Relaxed structures from a DFT study of these cases:
- an O vacancy near the interface of amorphous HfO2 on amorphous InGa3Zn2O8
- an O vacancy with added Cl near the interface of amorphous HfO2 on amorphous InGa3Zn2O8

They can include metastable forms and reference structures, such as a clean host or a free molecule. Learned potentials proposed many of the starting structures, and made any amorphous part.

A periodic cell (ClGa30Hf40In10O159Zn20, net moment 1 μB), relaxed in r2SCAN:
260
Lattice="11 0 0 0 11 0 0 0 25.96" pbc="T T T"
Ga 0.906 4.837 0.221
O 0.674 1.331 0.357
Ga 1.86 9.346 0.547
O 4.316 10.992 0.65
O 4.558 5.739 0.726
O 0.631 8 0.787
O 3.503 8.462 0.909
Zn 4.806 1.891 0.994
O 10.314 5.816 0.951
In 9.762 2.453 1.088
O 7.727 9.97 1.324
Zn 7.319 0.861 1.733
O 1.881 5.51 1.692
O 7.216 5.88 1.714
Zn 7.125 7.979 1.794
In 9.821 9.838 1.829
O 1.062 10.36 1.905
Ga 1.434 1.306 2.115
O 6.257 2.618 2.133
Zn 5.77 4.575 2.118
Ga 4.543 9.78 2.094
O 3.19 2.038 2.164
Ga 0.548 6.776 2.277
O 9.1 7.793 2.301
O 0.622 3.056 2.353
O 9.368 0.876 2.459
O 8.903 3.724 2.534
Ga 8.93 5.602 2.534
In 3.505 6.78 2.476
Zn 2.695 3.848 2.71
O 5.274 8.087 2.853
O 5.799 0.059 2.988
O 1.734 7.87 3.166
O 4.293 4.923 3.383
O 3.363 10.176 3.455
Zn 7.603 2.835 3.641
O 10.62 5.799 3.558
Zn 4.087 1.014 3.693
Ga 1.521 9.681 3.716
Ga 0.223 4.078 3.883
O 1.196 0.771 4.023
O 10.355 9.659 3.972
O 8.196 6.072 4.275
In 10.111 0.816 4.502
In 9.112 7.961 4.468
Ga 6.777 10.66 4.481
O 1.953 4.296 4.552
Ga 5.503 7.893 4.711
O 7.151 8.894 4.674
O 8.036 1.013 4.909
O 3.5 6.931 4.87
O 10.263 2.979 4.999
O 6.622 3.572 5.075
Ga 3.517 5.082 5.172
O 3.715 1.965 5.256
Ga 7.241 5.197 5.536
O 1.678 9.4 5.593
O 5.897 6.424 5.704
O 5.923 0.241 6.005
In 1.938 1.197 5.989
Zn 5.092 2.901 6.149
Ga 2.815 8.09 6.105
O 9.797 7.923 6.421
O 4.635 8.712 6.355
O 10.835 0.346 6.547
Zn 0.045 9.353 6.67
Ga 7.496 1.159 6.761
Ga 10.48 3.414 6.773
O 4.105 4.528 6.853
Ga 4.797 10.393 7.149
O 1.108 2.671 7.24
O 10.562 5.183 7.186
O 7.931 5.223 7.275
O 3.094 0.053 7.429
Zn 5.721 7.228 7.413
O 9.112 2.33 7.525
O 6.326 2.357 7.572
Ga 9.13 6.653 7.576
O 2.107 7.5 7.701
O 8.33 10.79 7.782
Zn 0.975 5.946 8.119
Ga 9.945 0.665 8.212
O 7.446 7.69 8.179
O 0.436 9.843 8.65
In 7.726 3.62 8.662
O 5.793 10.453 8.696
Ga 4.245 4.667 8.767
Ga 7.48 9.434 8.843
Zn 1.91 2.576 8.894
O 4.62 6.64 8.902
Ga 2.236 10.338 8.901
O 10.289 6.928 9.12
Zn 5.449 1.538 9.18
O 3.838 2.881 9.202
Ga 2.902 7.429 9.442
O 2.422 5.515 9.501
O 3.515 9.204 9.617
O 6.041 4.548 9.747
O 1.971 0.77 9.985
O 7.223 2.004 10.024
Ga 10.761 8.677 9.96
O 8.983 9.265 10.048
O 9.935 1.076 10.061
O 9.145 4.126 10.159
In 6.288 6.606 10.28
Ga 9.635 5.859 10.534
O 6.423 8.807 10.517
O 1.277 3.193 10.604
O 1.385 7.875 10.629
Ga 4.905 9.956 10.711
O 4.857 0.807 10.895
Ga 8.305 0.918 11.051
O 8.198 6.789 11.085
Zn 0.561 0.351 11.195
Ga 1.866 4.911 11.222
In 3.235 2.039 11.289
Zn 6.68 3.219 11.484
In 10.408 3.091 11.55
O 0.075 5.401 11.577
Ga 8.014 8.671 11.622
O 3.426 4.082 11.806
O 0.01 9.584 11.879
O 5.032 6.686 11.963
O 8.008 10.503 12.182
Ga 1.062 8.092 12.527
O 4.538 9.538 12.472
O 10.627 1.283 12.649
O 7.768 1.937 12.568
Ga 4.608 5.105 12.694
O 2.413 0.961 12.892
O 2.09 6.363 12.88
O 5.979 3.952 13.058
Zn 5.656 8.145 13.202
Zn 9.815 10.488 13.177
O 0.862 3.622 13.257
Cl 8.899 4.513 13.297
O 7.566 8.128 13.326
O 10.542 7.366 13.417
Zn 3.262 10.32 13.591
Hf 0.304 5.499 13.794
O 1.998 8.685 14.097
Hf 7.114 0.881 14.155
Hf 1.121 1.851 14.195
Zn 8.881 7.361 14.493
O 4.257 5.247 14.552
Hf 3.125 6.986 14.748
O 8.673 10.713 14.746
O 5.333 1.882 14.886
O 4.903 7.912 14.989
O 0.379 0.056 15.18
Hf 5.653 3.903 15.152
O 10.437 2.456 15.265
O 1.639 5.673 15.326
O 6.008 10.462 15.288
O 7.937 2.15 15.475
O 3.059 10.636 15.507
O 2.345 2.571 15.587
O 10.103 5.692 15.557
O 7.226 4.99 15.717
Hf 9.089 3.933 15.92
Hf 9.637 0.831 16.09
O 7.993 7.802 16.163
Hf 1.383 9.549 16.194
Hf 4.622 0.581 16.341
Hf 6.186 8.736 16.412
O 2.596 7.716 16.605
O 10.91 8.015 16.683
Hf 0.672 6.143 17.047
O 5.294 3.945 17.134
O 0.072 3.963 17.14
Hf 1.945 3.071 17.407
O 10.16 10.339 17.467
O 5.467 7.19 17.613
O 4.806 9.774 17.644
O 6.056 1.166 17.694
O 8.482 4.261 17.765
Hf 6.83 5.6 17.812
Hf 9.124 8.458 17.78
O 3.55 1.792 17.912
O 9.462 1.816 17.9
O 7.456 9.651 17.932
O 2.125 10.046 17.929
O 2.264 4.987 18.007
Hf 3.625 8.115 18.413
O 1.03 1.649 18.547
O 8.232 6.812 18.7
Hf 5.336 2.796 18.847
Hf 10.095 3.601 18.95
O 10.767 5.745 18.898
O 1.662 7.563 19.049
Hf 10.216 0.411 19.207
Hf 6.575 0.001 19.318
Hf 2.741 0.427 19.375
O 6.14 4.724 19.464
O 10.137 8.42 19.569
O 3.847 6.484 19.698
O 7.011 2.084 19.85
Hf 1.808 5.673 19.943
O 4.716 0.923 20.017
O 3.402 9.444 20.065
O 8.496 10.8 20.13
O 0.856 3.847 20.218
O 0.85 10.751 20.236
O 8.913 4.496 20.298
O 4.213 3.433 20.437
O 9.956 2.052 20.465
Hf 9.475 6.477 20.455
Hf 0.937 8.753 20.586
O 6.235 9.772 20.971
O 2.421 1.589 21.115
Hf 4.761 5.329 21.187
Hf 7.632 3.288 21.337
O 0.419 6.754 21.296
O 8.097 7.686 21.327
Hf 0.623 2.292 21.543
O 2.683 5.572 21.761
Hf 8.195 9.624 21.839
Hf 4.438 9.04 21.872
Hf 4.25 2.014 22.029
O 6.654 4.914 22.009
O 5.343 7.183 22.019
O 10.339 9.443 21.972
O 2.341 8.414 22.123
O 6.257 2.141 22.518
O 9.154 5.704 22.466
O 4.261 10.959 22.519
O 4.277 3.98 22.911
O 8.728 2.828 22.962
Hf 7.282 6.681 22.966
O 0.503 3.499 23.105
Hf 1.679 6.747 23.107
O 0.488 0.938 23.221
O 7.282 8.707 23.508
O 8.752 10.76 23.508
Hf 10.746 10.151 23.787
Hf 9.678 4.404 23.905
O 3.203 1.713 24.01
O 0.376 8.19 23.974
O 4.327 8.918 24.014
Hf 7.138 2.195 24.425
O 3.158 6.367 24.407
O 0.355 5.781 24.521
O 5.846 5.964 24.471
Hf 3.959 10.854 24.557
O 6.107 0.299 24.672
Hf 1.305 2.2 24.662
O 8.54 6.522 24.732
Hf 4.189 4.489 24.807
O 1.945 10.272 24.93
O 8.072 3.909 25.105
Hf 7.551 9.978 25.166
O 5.457 2.994 25.395
Hf 10.238 7.35 25.417
Hf 4.69 7.458 25.378
O 10.716 3.491 25.518
O 2.37 3.83 25.472
O 9.668 9.411 25.528
Zn 7.237 5.475 25.828
O 8.244 1.249 25.873
O 6.349 8.389 25.956

A periodic cell (ClGa30Hf40In10O159Zn20, net moment 1 μB), relaxed in r2SCAN:
260
Lattice="11 0 0 0 11 0 0 0 25.96" pbc="T T T"
Ga 0.861 4.823 0.215
O 0.621 1.317 0.376
Ga 1.817 9.337 0.549
O 4.516 5.718 0.721
O 4.277 10.977 0.652
O 0.565 8.009 0.788
O 3.459 8.443 0.904
Zn 4.769 1.877 0.991
O 10.268 5.81 0.953
In 9.72 2.436 1.091
O 7.685 9.954 1.315
Zn 7.278 0.846 1.716
O 1.835 5.501 1.685
O 7.179 5.861 1.707
Zn 7.086 7.963 1.788
In 9.78 9.82 1.823
O 1.029 10.349 1.919
Ga 1.397 1.292 2.122
O 6.224 2.61 2.131
Zn 5.725 4.562 2.102
Ga 4.503 9.765 2.089
O 3.153 2.022 2.163
Ga 0.507 6.771 2.269
O 9.053 7.785 2.31
O 0.588 3.044 2.361
O 9.328 0.859 2.461
Ga 8.893 5.599 2.529
In 3.466 6.763 2.467
O 8.885 3.716 2.551
Zn 2.644 3.832 2.704
O 5.238 8.073 2.845
O 5.763 0.05 2.976
O 1.702 7.858 3.155
O 4.247 4.901 3.373
O 3.335 10.159 3.464
Zn 7.561 2.834 3.633
O 10.586 5.799 3.561
Zn 4.049 0.999 3.694
Ga 1.492 9.667 3.721
Ga 0.173 4.072 3.877
O 1.17 0.767 4.037
O 10.314 9.649 3.976
O 8.163 6.067 4.273
In 10.082 0.803 4.499
In 9.075 7.954 4.48
Ga 6.749 10.659 4.463
O 1.904 4.272 4.561
Ga 5.465 7.89 4.699
O 7.114 8.893 4.678
O 8.011 1.006 4.912
O 3.469 6.905 4.862
O 10.247 2.97 5.021
O 6.607 3.567 5.088
O 3.685 1.992 5.235
Ga 3.474 5.056 5.16
Ga 7.211 5.201 5.54
O 1.626 9.356 5.588
O 5.878 6.437 5.71
O 5.874 0.26 5.97
In 1.901 1.276 5.992
Zn 5.073 2.895 6.143
Ga 2.771 8.058 6.092
O 4.584 8.717 6.327
O 9.749 7.923 6.448
O 10.822 0.354 6.55
Zn 0.014 9.35 6.674
Ga 7.452 1.145 6.752
Ga 10.446 3.42 6.789
O 4.077 4.516 6.838
Ga 4.743 10.406 7.109
O 1.067 2.693 7.307
O 7.909 5.224 7.275
O 10.513 5.178 7.251
O 3.042 0.071 7.39
Zn 5.673 7.269 7.398
O 6.297 2.344 7.579
O 9.084 2.342 7.553
Ga 9.105 6.645 7.606
O 2.054 7.473 7.688
O 8.311 10.793 7.771
Zn 0.945 5.931 8.147
Ga 9.925 0.669 8.198
O 7.41 7.688 8.219
O 5.768 10.443 8.628
In 7.689 3.625 8.66
Ga 4.24 4.679 8.738
O 0.396 9.841 8.669
Ga 7.441 9.46 8.839
O 4.565 6.67 8.871
Ga 2.201 10.364 8.872
Zn 1.813 2.625 8.998
Zn 5.455 1.548 9.193
O 3.783 2.909 9.226
O 10.223 6.923 9.191
Ga 2.872 7.428 9.416
O 2.384 5.486 9.51
O 6.014 4.622 9.629
O 3.471 9.21 9.551
O 1.972 0.785 9.988
O 9.925 1.069 10.047
Ga 10.714 8.678 9.989
O 7.181 2.049 10.08
O 8.937 9.398 10.117
In 6.328 6.657 10.18
O 8.908 4.153 10.394
O 6.41 8.848 10.485
Ga 9.572 5.868 10.641
O 1.374 7.832 10.606
O 1.147 3.165 10.745
Ga 4.859 9.921 10.665
O 4.847 0.743 10.831
Ga 8.302 0.921 10.997
Zn 0.495 0.361 11.098
O 8.18 6.9 11.121
Ga 1.814 4.898 11.216
In 3.305 2.025 11.257
Zn 7.16 3.454 11.535
O 0.025 5.353 11.667
Ga 7.948 8.82 11.653
In 10.307 3.048 11.844
O 0.041 9.566 11.825
O 3.334 4.043 11.88
O 5.073 6.664 11.867
O 7.678 10.705 12.231
O 4.47 9.371 12.37
O 8.383 2.12 12.485
Ga 4.661 5.063 12.536
Ga 1.147 8.087 12.491
O 10.962 1.196 12.764
O 2.073 6.343 12.872
O 2.794 0.983 12.981
O 6.063 3.983 12.966
Zn 5.668 8.076 13.16
O 7.567 8.267 13.342
Cl 8.804 4.874 13.397
Zn 10.274 10.36 13.429
O 10.61 7.484 13.468
O 0.637 3.571 13.623
Zn 3.465 10.251 13.639
Hf 0.309 5.586 13.848
Hf 7.407 0.828 14.071
O 2.113 8.661 14.059
Hf 1.428 1.771 14.185
O 4.286 5.307 14.395
Zn 8.895 7.471 14.474
Hf 3.185 6.988 14.726
O 5.759 2.024 14.763
O 8.874 10.684 14.757
O 4.93 7.986 14.965
O 0.49 10.779 14.974
Hf 5.637 4.013 15.09
O 8.565 2.204 15.292
O 6.105 10.617 15.261
O 1.678 5.694 15.359
O 3.004 2.48 15.47
O 3.239 10.619 15.534
O 10.113 5.841 15.598
O 7.204 5.052 15.742
O 0.49 1.99 15.972
Hf 9.059 4.101 15.959
Hf 4.584 0.992 16.122
O 7.967 7.885 16.123
Hf 9.904 0.81 16.155
Hf 1.521 9.468 16.171
Hf 6.176 8.872 16.414
O 2.699 7.719 16.604
O 10.978 8.057 16.696
O 5.279 3.89 17.061
O 10.936 4.051 17.062
Hf 0.68 6.158 17.085
Hf 1.858 2.963 17.187
O 5.463 7.176 17.547
O 10.171 10.343 17.509
O 5.937 1.184 17.62
Hf 9.133 8.459 17.739
O 8.411 4.229 17.775
Hf 6.779 5.628 17.84
O 3.473 1.815 17.888
O 9.483 1.787 17.921
O 4.946 9.693 17.922
O 7.512 9.697 17.888
O 2.12 10.107 17.898
O 2.165 4.828 18.015
Hf 3.672 8.078 18.448
O 1.035 1.826 18.67
O 8.218 6.817 18.662
Hf 5.253 2.801 18.835
O 10.737 5.729 18.9
Hf 10.103 3.593 18.952
O 1.645 7.5 18.988
Hf 6.398 10.916 19.227
Hf 10.059 0.375 19.289
Hf 2.652 0.484 19.352
O 6.045 4.73 19.442
O 10.121 8.41 19.543
O 3.83 6.445 19.681
O 6.909 2.063 19.806
Hf 1.778 5.617 19.937
O 4.616 0.913 19.994
O 3.245 9.406 20.094
O 8.347 10.777 20.13
O 0.767 10.756 20.197
O 8.856 4.484 20.264
O 4.146 3.418 20.444
O 0.715 3.904 20.361
O 9.854 2.042 20.494
Hf 9.454 6.466 20.45
Hf 0.954 8.743 20.53
O 6.127 9.719 20.933
O 2.356 1.572 21.168
Hf 4.73 5.298 21.2
Hf 7.61 3.224 21.297
O 0.4 6.766 21.266
O 8.04 7.655 21.302
Hf 0.556 2.268 21.557
O 2.651 5.572 21.756
Hf 8.095 9.594 21.818
Hf 4.359 9.021 21.877
O 10.258 9.448 21.928
Hf 4.199 1.995 22.029
O 6.636 4.873 21.982
O 5.288 7.155 22.018
O 2.274 8.411 22.152
O 6.219 2.114 22.501
O 9.139 5.693 22.453
O 4.218 10.941 22.521
O 4.241 3.96 22.912
Hf 7.238 6.645 22.948
O 8.691 2.803 22.954
O 0.467 3.463 23.137
Hf 1.623 6.733 23.097
O 0.418 0.915 23.238
O 7.211 8.671 23.494
O 8.666 10.736 23.487
Hf 10.657 10.127 23.746
Hf 9.639 4.378 23.895
O 3.162 1.697 24.02
O 0.303 8.173 23.952
O 4.278 8.901 24.014
Hf 7.098 2.176 24.41
O 3.105 6.346 24.404
O 0.31 5.767 24.522
O 5.8 5.941 24.46
Hf 3.913 10.839 24.56
O 6.062 0.284 24.674
Hf 1.26 2.168 24.673
O 8.492 6.505 24.718
Hf 4.139 4.465 24.808
O 1.911 10.265 24.939
O 8.024 3.896 25.086
Hf 7.492 9.946 25.155
O 5.417 2.977 25.393
Hf 10.184 7.336 25.406
Hf 4.642 7.436 25.363
O 10.667 3.479 25.526
O 2.325 3.805 25.481
O 9.601 9.391 25.507
Zn 7.193 5.458 25.818
O 8.204 1.243 25.87
O 6.3 8.364 25.955

A periodic cell (ClGa30Hf40In10O159Zn20, charge +1), relaxed in r2SCAN:
260
Lattice="11 0 0 0 11 0 0 0 25.96" pbc="T T T"
O 6.323 8.407 0.008
Ga 0.904 4.841 0.213
O 0.674 1.339 0.373
Ga 1.85 9.361 0.553
O 4.553 5.745 0.743
O 4.315 10.994 0.664
O 0.567 8.063 0.837
O 3.484 8.464 0.919
Zn 4.809 1.892 0.992
O 10.316 5.828 0.952
In 9.774 2.45 1.094
O 7.737 9.97 1.323
Zn 7.323 0.858 1.726
O 1.875 5.522 1.688
O 7.215 5.874 1.715
Zn 7.12 7.979 1.784
In 9.831 9.823 1.821
O 1.082 10.38 1.928
Ga 1.444 1.311 2.124
O 6.254 2.622 2.144
Zn 5.755 4.58 2.092
Ga 4.54 9.781 2.099
O 3.198 2.043 2.178
Ga 0.547 6.783 2.281
O 9.075 7.788 2.323
O 0.633 3.059 2.368
O 9.377 0.869 2.463
O 8.917 3.728 2.541
Ga 8.929 5.61 2.533
In 3.504 6.78 2.473
Zn 2.686 3.856 2.71
O 5.271 8.088 2.86
O 5.809 0.06 2.992
O 1.74 7.867 3.178
O 4.29 4.921 3.389
O 3.378 10.175 3.479
Zn 7.594 2.859 3.629
O 10.62 5.806 3.561
Zn 4.097 1.02 3.697
Ga 1.533 9.681 3.72
Ga 0.218 4.085 3.886
O 1.199 0.773 4.043
O 10.354 9.655 3.976
O 8.201 6.062 4.288
In 10.112 0.812 4.495
In 9.104 7.958 4.471
Ga 6.779 10.655 4.483
O 1.949 4.304 4.563
Ga 5.499 7.884 4.713
O 7.144 8.89 4.694
O 8.044 0.996 4.918
O 3.512 6.934 4.876
O 10.27 2.974 5.003
O 6.641 3.555 5.102
Ga 3.518 5.082 5.171
O 3.716 1.962 5.268
Ga 7.244 5.192 5.546
O 1.68 9.402 5.599
O 5.9 6.417 5.709
O 5.92 0.247 6.002
In 1.939 1.192 5.992
Ga 2.817 8.091 6.103
Zn 5.093 2.898 6.157
O 9.798 7.916 6.42
O 4.635 8.712 6.361
O 10.83 0.339 6.55
Zn 0.044 9.347 6.664
Ga 7.496 1.159 6.756
Ga 10.481 3.409 6.773
O 4.109 4.529 6.851
Ga 4.799 10.394 7.145
O 10.573 5.173 7.189
O 1.098 2.647 7.25
O 7.942 5.217 7.282
O 3.096 0.05 7.427
Zn 5.721 7.228 7.412
O 9.109 2.326 7.519
O 6.33 2.351 7.58
Ga 9.132 6.651 7.577
O 2.11 7.491 7.694
O 8.325 10.789 7.78
Zn 0.975 5.943 8.13
Ga 9.939 0.662 8.205
O 7.447 7.689 8.166
O 0.447 9.834 8.641
In 7.73 3.613 8.669
O 5.795 10.45 8.69
Ga 4.25 4.67 8.766
Ga 7.481 9.428 8.837
Zn 1.918 2.588 8.894
O 4.62 6.644 8.898
Ga 2.239 10.339 8.901
O 10.292 6.923 9.114
Zn 5.457 1.542 9.183
O 3.844 2.884 9.19
Ga 2.902 7.428 9.434
O 2.428 5.516 9.502
O 3.516 9.202 9.609
O 6.042 4.556 9.718
O 1.969 0.775 9.972
O 9.943 1.065 10.043
O 7.233 2.007 10.038
Ga 10.767 8.679 9.956
O 8.989 9.249 10.027
O 9.167 4.119 10.136
In 6.282 6.604 10.28
Ga 9.638 5.853 10.528
O 6.428 8.805 10.504
O 1.294 3.201 10.604
O 1.387 7.868 10.615
Ga 4.909 9.955 10.706
O 4.847 0.807 10.88
Ga 8.33 0.916 11.06
O 8.196 6.778 11.063
Zn 0.577 0.352 11.204
Ga 1.882 4.924 11.24
In 3.23 2.041 11.287
In 10.428 3.105 11.549
Zn 6.676 3.186 11.509
O 0.074 5.392 11.568
Ga 8.023 8.662 11.61
O 3.45 4.079 11.788
O 0.015 9.578 11.862
O 5.029 6.687 11.956
O 8.036 10.484 12.161
Ga 1.064 8.081 12.517
O 4.549 9.545 12.466
O 10.612 1.289 12.628
O 7.76 1.91 12.578
Ga 4.614 5.107 12.698
O 2.397 0.945 12.869
O 2.09 6.343 12.856
O 5.983 3.953 13.058
O 0.873 3.618 13.249
Zn 5.661 8.147 13.202
Zn 9.825 10.481 13.185
Cl 8.903 4.488 13.282
O 7.571 8.11 13.309
O 10.54 7.356 13.399
Zn 3.26 10.311 13.588
Hf 0.297 5.491 13.792
O 2.005 8.672 14.072
Hf 7.104 0.875 14.175
Hf 1.119 1.843 14.194
O 4.253 5.245 14.548
Zn 8.879 7.35 14.494
Hf 3.125 6.989 14.748
O 8.666 10.703 14.744
O 5.327 1.883 14.894
O 4.905 7.908 14.983
O 0.368 0.037 15.144
Hf 5.647 3.903 15.162
O 10.439 2.447 15.258
O 1.632 5.678 15.317
O 5.994 10.456 15.284
O 7.938 2.14 15.485
O 10.093 5.682 15.544
O 3.044 10.633 15.5
O 2.339 2.562 15.582
O 7.229 4.979 15.716
Hf 9.086 3.921 15.93
Hf 9.639 0.822 16.085
O 7.991 7.795 16.16
Hf 1.369 9.547 16.206
Hf 4.609 0.574 16.345
Hf 6.186 8.732 16.413
O 2.595 7.725 16.599
O 10.904 8.002 16.678
Hf 0.663 6.131 17.045
O 0.066 3.961 17.136
O 5.287 3.956 17.138
Hf 1.942 3.067 17.405
O 10.189 10.333 17.453
O 5.467 7.191 17.612
O 4.806 9.775 17.643
O 6.05 1.169 17.688
O 8.482 4.26 17.774
Hf 6.83 5.6 17.816
Hf 9.125 8.454 17.778
O 3.547 1.792 17.909
O 9.465 1.811 17.891
O 7.465 9.658 17.917
O 2.123 10.05 17.929
O 2.257 4.986 18.002
Hf 3.623 8.114 18.415
O 1.03 1.65 18.546
O 8.232 6.814 18.704
Hf 5.334 2.796 18.847
O 10.764 5.744 18.902
Hf 10.096 3.6 18.956
O 1.661 7.564 19.05
Hf 10.217 0.408 19.201
Hf 6.575 0.003 19.309
Hf 2.743 0.427 19.377
O 6.15 4.72 19.47
O 10.135 8.421 19.567
O 3.846 6.478 19.692
O 7.009 2.084 19.848
Hf 1.806 5.672 19.944
O 4.715 0.926 20.015
O 3.404 9.445 20.063
O 8.496 10.798 20.122
O 0.858 3.844 20.221
O 0.848 10.754 20.239
O 8.924 4.498 20.317
O 4.214 3.434 20.439
O 9.962 2.046 20.456
Hf 9.472 6.482 20.463
Hf 0.934 8.755 20.586
O 6.23 9.773 20.956
O 2.424 1.583 21.119
Hf 4.759 5.333 21.188
Hf 7.619 3.296 21.332
O 0.415 6.755 21.3
O 8.094 7.689 21.335
Hf 0.626 2.28 21.539
O 2.683 5.579 21.762
Hf 8.184 9.63 21.834
Hf 4.439 9.046 21.872
Hf 4.252 2.016 22.03
O 6.65 4.924 22.016
O 5.333 7.187 22.021
O 10.332 9.437 21.975
O 2.34 8.419 22.121
O 6.255 2.148 22.525
O 9.149 5.72 22.496
O 4.273 10.964 22.528
O 8.734 2.816 22.945
O 4.273 3.981 22.913
Hf 7.27 6.694 22.975
O 0.515 3.49 23.105
Hf 1.68 6.756 23.106
O 0.486 0.938 23.226
O 7.236 8.73 23.493
O 8.742 10.763 23.506
Hf 10.738 10.154 23.784
Hf 9.698 4.378 23.877
O 3.209 1.717 24.017
O 0.396 8.203 23.992
O 4.31 8.921 24.02
Hf 7.141 2.208 24.427
O 3.146 6.363 24.419
O 0.348 5.785 24.518
O 5.832 5.971 24.48
Hf 3.965 10.858 24.563
O 6.111 0.314 24.693
Hf 1.311 2.191 24.669
Hf 4.185 4.49 24.804
O 8.503 6.62 24.757
O 1.947 10.295 24.946
O 8.072 3.943 25.066
Hf 7.545 9.972 25.159
O 5.462 3.007 25.41
Hf 10.236 7.353 25.412
Hf 4.675 7.463 25.379
O 10.715 3.493 25.52
O 2.369 3.828 25.48
O 9.661 9.424 25.522
Zn 7.248 5.496 25.821
O 8.248 1.284 25.889
